Relaxed surfaces of RuMoNb6 (R-3m)

Miller indices refer to the conventional cell with roughly a = 4.6 Å, c = 22.4 Å. A slab's termination, or an adsorbate's site, needn't be the most stable one. Unless it was free, the lattice is the bulk crystal's, which may come from another functional.

A (11-20) slab (5 Mo, 30 Nb and 5 Ru atoms), relaxed in r2SCAN+rVV10:
40
Lattice="7.8837 0 0 -2.6512 7.4616 0 0 0 23.9237" pbc="T T F"
Nb 5.248 1.868 7.34
Nb -0.016 5.594 7.34
Nb 2.592 0.953 7.441
Nb -0.006 2.795 7.429
Nb 5.239 4.666 7.429
Nb 2.64 6.509 7.441
Mo 2.616 3.731 7.476
Ru 0 0 7.608
Mo 3.942 0 9.634
Ru -1.326 3.731 9.631
Nb 6.572 0.947 9.671
Nb 1.306 1.884 9.673
Nb 3.963 2.796 9.67
Nb 1.27 4.666 9.67
Nb 3.926 5.578 9.673
Nb -1.34 6.515 9.671
Ru 0 0 11.962
Nb 2.607 0.919 11.962
Nb 5.254 1.879 11.962
Nb -0.019 2.781 11.962
Mo 2.616 3.731 11.962
Nb 5.252 4.681 11.962
Nb -0.021 5.583 11.962
Nb 2.625 6.543 11.962
Mo 3.942 0 14.289
Nb 6.572 0.947 14.253
Nb 1.306 1.884 14.25
Nb 3.963 2.796 14.254
Ru -1.326 3.731 14.292
Nb 1.27 4.666 14.254
Nb 3.926 5.578 14.25
Nb -1.34 6.515 14.253
Ru 0 0 16.315
Mo 2.616 3.731 16.448
Nb 2.592 0.953 16.483
Nb -0.006 2.795 16.494
Nb 5.239 4.666 16.494
Nb 2.64 6.509 16.483
Nb 5.248 1.868 16.584
Nb -0.016 5.594 16.584

A (0001) slab (2 Mo, 12 Nb and 2 Ru atoms), relaxed in r2SCAN+rVV10 with the first 6 atoms held:
16
Lattice="4.5718 0 0 -2.2859 3.9593 0 0 0 28.6917" pbc="T T F"
Mo 0 2.64 12.011
Nb 0 0 12.963
Nb 2.286 1.32 13.873
Nb 0 2.64 14.819
Ru 0 0 15.726
Nb 2.286 1.32 16.633
Nb 0 0 7.639
Ru 2.286 1.32 8.435
Nb 0 2.64 9.142
Nb 0 0 10.154
Nb 2.286 1.32 11.068
Nb 0 2.64 17.6
Nb 0 0 18.473
Mo 2.286 1.32 19.517
Nb 0 2.64 20.297
Nb 0 0 21.116

A (01-18) slab (5 Mo, 30 Nb and 5 Ru atoms), relaxed in r2SCAN+rVV10:
40
Lattice="4.5718 0 0 0 12.9097 0 0 0 23.9306" pbc="T T F"
Nb 2.286 6.456 7.333
Nb 0 1.619 7.449
Nb 2.286 12.893 7.371
Mo 2.286 3.241 7.526
Nb 0 4.847 7.452
Nb 0 8.088 7.468
Nb 0 11.231 7.454
Ru 2.286 9.665 7.593
Ru 0 6.435 9.624
Nb 2.286 8.017 9.65
Nb 2.286 1.597 9.718
Nb 0 3.207 9.684
Nb 2.286 4.842 9.682
Nb 0 9.657 9.684
Nb 2.286 11.277 9.679
Mo 0 12.893 9.659
Nb 0 4.786 11.947
Nb 2.286 6.42 11.943
Nb 0 8.019 11.949
Nb 0 1.605 11.983
Ru 2.286 3.195 11.965
Mo 2.286 9.65 11.965
Nb 0 11.281 11.982
Nb 2.286 12.881 11.987
Nb 2.286 1.549 14.249
Nb 0 3.184 14.247
Nb 2.286 4.793 14.213
Nb 0 9.644 14.247
Mo 0 6.407 14.272
Nb 2.286 8.023 14.252
Nb 2.286 11.284 14.281
Ru 0 12.866 14.306
Ru 2.286 9.635 16.338
Mo 2.286 3.149 16.404
Nb 0 1.543 16.479
Nb 0 4.772 16.481
Nb 0 8.069 16.477
Nb 0 11.212 16.462
Nb 2.286 6.407 16.56
Nb 2.286 12.845 16.597

A (01-12) slab (3 Mo, 18 Nb and 3 Ru atoms), relaxed in r2SCAN+rVV10:
24
Lattice="4.5718 0 0 0 7.8837 0 0 0 25.9754" pbc="T T F"
Nb 0 0.044 7.698
Nb 0 2.706 8.451
Nb 2.286 6.426 8.453
Mo 2.286 1.248 9.23
Ru 0 5.25 9.351
Nb 2.286 3.877 10.098
Nb 0 7.866 10.248
Nb 0 2.617 11.096
Nb 2.286 6.519 11.114
Nb 2.286 1.331 12.073
Nb 0 5.181 12.055
Ru 2.286 3.907 12.988
Mo 0 7.849 12.988
Nb 0 2.633 13.921
Nb 2.286 6.483 13.902
Nb 2.286 1.294 14.862
Nb 0 5.196 14.879
Nb 0 7.831 15.728
Nb 2.286 3.937 15.877
Ru 0 2.564 16.625
Mo 2.286 6.566 16.745
Nb 2.286 1.387 17.523
Nb 0 5.108 17.525
Nb 0 7.77 18.277

A (01-15) slab (8 Mo, 48 Nb and 8 Ru atoms), relaxed in r2SCAN+rVV10:
64
Lattice="4.5718 0 0 0 19.8726 0 0 0 26.6204" pbc="T T F"
Mo 0 8.123 7.704
Nb 2.286 6.597 7.849
Nb 0 16.526 7.981
Nb 0 5.096 8.155
Nb 2.286 14.993 8.163
Nb 2.286 3.488 8.614
Nb 0 13.49 8.551
Ru 2.286 11.923 9.03
Ru 0 2.045 9.08
Nb 0 10.45 9.157
Nb 2.286 0.493 9.28
Nb 2.286 8.839 9.43
Nb 0 18.808 9.545
Nb 2.286 17.237 9.93
Nb 0 7.26 10.04
Mo 0 15.629 10.344
Mo 2.286 5.687 10.36
Nb 2.286 14.054 10.704
Nb 0 4.119 10.759
Nb 2.286 2.546 11.126
Nb 0 12.474 11.052
Nb 2.286 10.875 11.403
Nb 0 0.94 11.463
Ru 0 9.366 11.769
Ru 2.286 19.295 11.784
Nb 2.286 7.804 12.222
Nb 0 17.745 12.186
Nb 0 6.214 12.611
Nb 2.286 16.18 12.584
Nb 0 14.62 12.944
Nb 2.286 4.662 12.995
Mo 2.286 12.997 13.267
Mo 0 3.083 13.353
Nb 0 11.418 13.625
Nb 2.286 1.46 13.677
Nb 2.286 9.866 14.009
Nb 0 19.773 14.036
Nb 0 8.276 14.399
Nb 2.286 18.208 14.435
Ru 0 16.658 14.836
Ru 2.286 6.715 14.852
Nb 0 5.205 15.217
Nb 2.286 15.141 15.157
Nb 0 13.535 15.495
Nb 2.286 3.606 15.568
Nb 0 2.026 15.917
Nb 2.286 11.961 15.862
Mo 2.286 0.451 16.277
Mo 0 10.393 16.26
Nb 2.286 8.821 16.58
Nb 0 18.716 16.691
Nb 2.286 17.145 17.076
Nb 0 7.241 17.19
Nb 0 15.587 17.341
Nb 2.286 5.63 17.464
Ru 2.286 14.036 17.54
Ru 0 4.157 17.59
Nb 0 12.592 18.007
Nb 2.286 2.591 18.07
Nb 0 1.087 18.458
Nb 2.286 10.984 18.466
Nb 2.286 19.427 18.64
Nb 0 9.483 18.771
Mo 2.286 7.957 18.917

A (10-10) slab (8 Mo, 48 Nb and 8 Ru atoms), relaxed in r2SCAN+rVV10:
64
Lattice="4.5718 0 0 0 22.2861 0 0 0 24.0184" pbc="T T F"
Nb 0 16.937 7.381
Nb 0 2.884 7.526
Nb 0 5.695 7.465
Nb 0 19.539 7.529
Nb 0 8.368 7.583
Mo 0 11.19 7.63
Nb 0 14.137 7.57
Ru 0 0.032 7.733
Nb 2.286 13.038 8.616
Nb 2.286 1.897 8.66
Nb 2.286 4.71 8.719
Nb 2.286 10.188 8.714
Nb 2.286 15.825 8.672
Mo 2.286 18.547 8.714
Nb 2.286 21.346 8.665
Ru 2.286 7.445 8.754
Nb 0 0.954 10.03
Mo 0 3.738 9.978
Nb 0 6.49 10.043
Nb 0 9.256 10.018
Nb 0 12.09 9.991
Ru 0 14.876 9.98
Nb 0 20.384 10.013
Nb 0 17.603 10.056
Ru 2.286 -0.002 11.302
Nb 2.286 2.77 11.347
Mo 2.286 11.154 11.337
Nb 2.286 13.96 11.291
Nb 2.286 5.583 11.355
Nb 2.286 8.327 11.375
Nb 2.286 16.698 11.371
Nb 2.286 19.519 11.375
Nb 0 10.196 12.643
Nb 0 13.016 12.648
Nb 0 21.387 12.643
Nb 0 1.845 12.663
Nb 0 4.658 12.672
Ru 0 7.431 12.716
Nb 0 15.755 12.727
Mo 0 18.561 12.681
Nb 2.286 0.939 13.975
Mo 2.286 3.69 14.04
Nb 2.286 6.474 13.989
Nb 2.286 9.33 14.006
Nb 2.286 12.112 13.962
Ru 2.286 14.839 14.039
Nb 2.286 17.624 14.027
Nb 2.286 20.458 14.001
Nb 0 2.718 15.299
Mo 0 11.167 15.304
Nb 0 13.89 15.347
Nb 0 19.527 15.304
Ru 0 22.27 15.265
Nb 0 5.532 15.359
Nb 0 8.368 15.354
Nb 0 16.676 15.402
Ru 2.286 7.397 16.285
Nb 2.286 15.578 16.449
Mo 2.286 18.525 16.388
Nb 2.286 21.346 16.436
Nb 2.286 4.545 16.492
Nb 2.286 10.176 16.49
Nb 2.286 1.734 16.554
Nb 2.286 12.778 16.638

A (12-38) slab (8 Mo, 48 Nb and 8 Ru atoms), relaxed in r2SCAN+rVV10:
64
Lattice="9.1134 0 0 4.5264 11.1924 0 0 0 24.0297" pbc="T T F"
Nb 6.802 9.092 7.423
Nb 11.355 9.235 7.443
Nb 2.224 0.78 7.546
Nb 6.721 6.515 7.546
Nb 6.847 0.757 7.563
Mo 2.284 3.709 7.64
Nb 11.443 6.495 7.587
Ru 6.78 3.672 7.735
Nb 4.527 1.803 8.64
Nb 9.1 1.83 8.66
Nb 4.536 4.637 8.705
Nb 9.073 4.693 8.693
Mo 9.087 7.488 8.715
Nb 4.523 10.162 8.704
Nb 9.056 10.232 8.701
Ru 4.517 7.436 8.769
Nb 6.809 2.749 10.008
Nb 2.259 2.788 10.022
Nb 6.804 5.631 10.013
Nb 11.357 5.63 10.036
Mo 6.777 11.154 9.988
Ru 11.345 11.17 9.988
Nb 6.804 8.381 10.061
Nb 11.339 8.449 10.056
Nb 4.56 0.932 11.306
Nb 9.064 0.896 11.333
Ru 4.533 3.718 11.303
Mo 9.077 3.722 11.346
Nb 4.491 6.529 11.364
Nb 9.101 6.531 11.403
Nb 4.495 9.31 11.369
Nb 9.079 9.33 11.371
Nb 6.772 4.642 12.626
Nb 6.793 1.844 12.659
Nb 2.265 1.864 12.661
Nb 2.269 4.645 12.665
Mo 6.796 7.451 12.684
Ru 11.34 7.456 12.727
Nb 11.313 10.242 12.724
Nb 6.808 10.278 12.697
Ru 4.528 0.003 14.042
Mo 9.096 0.019 14.042
Nb 4.534 2.724 13.973
Nb 9.069 2.793 13.969
Nb 4.515 5.544 13.994
Nb 9.069 5.543 14.016
Nb 4.5 8.386 14.008
Nb 9.064 8.425 14.022
Nb 6.816 0.941 15.328
Nb 2.237 1.012 15.326
Ru 2.242 3.738 15.261
Mo 6.786 3.686 15.315
Nb 6.8 6.481 15.336
Nb 11.336 6.536 15.325
Nb 6.772 9.343 15.37
Nb 11.346 9.37 15.39
Ru 9.093 7.502 16.295
Nb 4.43 4.679 16.443
Mo 4.475 7.465 16.39
Nb 9.151 4.658 16.483
Nb 4.535 10.394 16.484
Nb 9.026 10.417 16.467
Nb 4.518 1.939 16.586
Nb 9.071 2.082 16.607

A (1 0 -1 16) slab (8 Mo, 48 Nb and 8 Ru atoms), relaxed in r2SCAN+rVV10:
64
Lattice="4.5718 0 0 0 22.385 0 0 0 24.0206" pbc="T T F"
Nb 0 9.154 7.429
Nb 0 6.47 7.523
Nb 0 11.979 7.516
Nb 0 20.287 7.457
Nb 0 0.679 7.594
Nb 0 17.674 7.631
Mo 0 3.664 7.677
Ru 0 14.827 7.721
Nb 2.286 1.779 8.625
Nb 2.286 4.656 8.745
Mo 2.286 7.446 8.734
Nb 2.286 10.183 8.696
Nb 2.286 12.957 8.673
Nb 2.286 15.79 8.666
Nb 2.286 21.309 8.719
Ru 2.286 18.587 8.759
Nb 0 2.748 10
Nb 0 5.6 10.014
Mo 0 11.1 9.989
Nb 0 13.906 10.026
Nb 0 16.768 10.037
Nb 0 19.591 10.046
Ru 0 22.343 9.988
Nb 0 8.354 10.071
Nb 2.286 0.907 11.285
Ru 2.286 3.697 11.318
Mo 2.286 14.862 11.327
Nb 2.286 17.691 11.334
Nb 2.286 6.489 11.422
Nb 2.286 9.271 11.386
Nb 2.286 12.043 11.353
Nb 2.286 20.497 11.351
Nb 0 1.836 12.635
Nb 0 4.617 12.599
Ru 0 7.41 12.702
Nb 0 10.199 12.736
Nb 0 12.994 12.67
Nb 0 15.801 12.686
Mo 0 18.629 12.693
Nb 0 21.448 12.668
Nb 2.286 2.752 13.95
Mo 2.286 0.006 14.032
Nb 2.286 5.506 14.007
Nb 2.286 8.359 14.021
Ru 2.286 11.148 14.033
Nb 2.286 13.9 13.975
Nb 2.286 16.723 13.984
Nb 2.286 19.585 13.994
Nb 0 0.923 15.325
Mo 0 3.66 15.286
Nb 0 6.451 15.275
Nb 0 12.182 15.302
Ru 0 14.904 15.261
Nb 0 20.534 15.348
Nb 0 9.327 15.396
Nb 0 17.701 15.355
Mo 2.286 7.443 16.343
Ru 2.286 18.664 16.299
Nb 2.286 10.428 16.427
Nb 2.286 15.818 16.39
Nb 2.286 4.636 16.498
Nb 2.286 21.512 16.504
Nb 2.286 1.952 16.591
Nb 2.286 13.204 16.564

A (11-23) slab (10 Mo, 60 Nb and 10 Ru atoms), relaxed in r2SCAN+rVV10:
80
Lattice="7.9186 0 0 -2.6395 15.5449 0 0 0 25.7041" pbc="T T F"
Ru -2.625 15.456 7.755
Nb 1.496 6.882 7.909
Nb -0.006 14.664 7.899
Nb 3.852 6.038 8.006
Nb 2.594 13.773 7.998
Nb 6.56 5.099 8.348
Nb 5.243 12.918 8.287
Mo 1.301 4.232 8.575
Mo -0.03 12.03 8.577
Nb 3.89 3.278 8.801
Nb 2.579 11.033 8.786
Nb 6.53 2.463 8.884
Nb 5.223 10.225 8.898
Nb 1.286 1.597 9.268
Nb -0.065 9.403 9.258
Ru 3.935 0.661 9.617
Ru 2.655 8.455 9.613
Nb 5.247 7.625 9.831
Nb 3.926 15.372 9.843
Nb 0.024 6.703 10.079
Nb -1.292 14.445 10.159
Nb 1.355 13.54 10.438
Nb 2.665 5.765 10.452
Mo 5.293 4.871 10.642
Mo 3.954 12.637 10.647
Nb -0.013 3.989 10.952
Nb -1.339 11.743 10.953
Nb 2.644 3.103 11.223
Nb 1.317 10.869 11.214
Nb 5.289 2.222 11.479
Nb 3.967 9.988 11.482
Ru -0.02 1.362 11.722
Ru -1.342 9.133 11.713
Nb 2.636 0.494 12.033
Nb 1.307 8.25 12.004
Nb 3.957 7.361 12.302
Nb 2.627 15.128 12.322
Nb 6.576 6.488 12.561
Nb 5.256 14.26 12.561
Mo 1.32 5.567 12.852
Mo 0 13.339 12.852
Nb 3.982 4.646 13.143
Nb 2.663 12.419 13.143
Nb 6.601 3.773 13.402
Nb 5.292 11.551 13.382
Nb 1.332 2.883 13.7
Nb 0.003 10.64 13.671
Ru 3.981 2.001 13.991
Ru 2.66 9.772 13.982
Nb 6.591 1.146 14.222
Nb 5.269 8.911 14.225
Nb 1.323 0.265 14.49
Nb -0.004 8.031 14.481
Nb 2.652 7.145 14.752
Nb 1.339 14.936 14.751
Mo 5.265 6.263 15.062
Mo 3.965 14.042 15.058
Nb -0.025 5.369 15.252
Nb -1.355 13.138 15.266
Nb 1.292 12.234 15.545
Nb 2.615 4.431 15.625
Nb 5.311 3.509 15.873
Nb 3.992 11.307 15.861
Ru -0.015 2.679 16.091
Ru -1.295 10.473 16.087
Nb 2.705 1.731 16.446
Nb 1.353 9.537 16.436
Nb 5.335 0.909 16.806
Nb 4.028 8.671 16.82
Nb 0.06 0.1 16.918
Nb -1.251 7.856 16.903
Mo 1.339 6.902 17.129
Mo 0.03 14.649 17.127
Nb 3.998 6.035 17.356
Nb 2.675 13.761 17.417
Nb 6.706 5.096 17.698
Nb 5.325 12.906 17.706
Nb 1.143 4.252 17.795
Nb 0.006 12.015 17.805
Ru 2.625 11.222 17.949

A (02-21) slab (6 Mo, 36 Nb and 6 Ru atoms), relaxed in r2SCAN+rVV10 with the first 18 atoms held:
48
Lattice="4.5718 0 0 -2.2859 14.9159 0 0 0 26.3672" pbc="T T F"
Nb 2.286 5.204 11.09
Nb 2.286 7.953 11.334
Mo 2.286 10.749 11.582
Nb 2.286 13.545 11.831
Nb 0 1.378 12.075
Nb 0 4.18 12.324
Ru 0 6.932 12.568
Nb 0 9.685 12.813
Nb 0 12.486 13.061
Nb 2.286 0.32 13.306
Mo 2.286 3.116 13.554
Nb 2.286 5.912 13.802
Nb 2.286 8.661 14.047
Nb 2.286 11.463 14.296
Ru 2.286 14.215 14.54
Nb 0 2.051 14.784
Nb 0 4.853 15.033
Nb 0 7.602 15.278
Nb 0 8.364 7.672
Mo 0 11.065 7.849
Nb 0 14.052 8.078
Nb 2.287 1.909 8.151
Nb 2.286 4.604 8.515
Ru 2.286 7.353 8.793
Nb 2.286 10.063 8.869
Nb 2.286 12.876 9.056
Nb 0 0.707 9.34
Mo 0 3.438 9.596
Nb 0 6.195 9.773
Nb 0 9.023 10.128
Nb 0 11.83 10.329
Ru 0 14.59 10.57
Nb 2.286 2.407 10.84
Mo 0 10.375 15.563
Nb 0 13.16 15.767
Nb 2.286 1.043 16.02
Nb 2.286 3.801 16.227
Ru 2.286 6.579 16.516
Nb 2.286 9.3 16.754
Nb 2.286 12.114 17.049
Nb 2.286 14.895 17.301
Mo 0 2.767 17.506
Nb 0 5.549 17.603
Nb -0.001 8.262 17.945
Nb 0 11.015 18.088
Ru 0 13.877 18.152
Nb 2.286 1.699 18.604
Nb 2.286 4.293 18.794
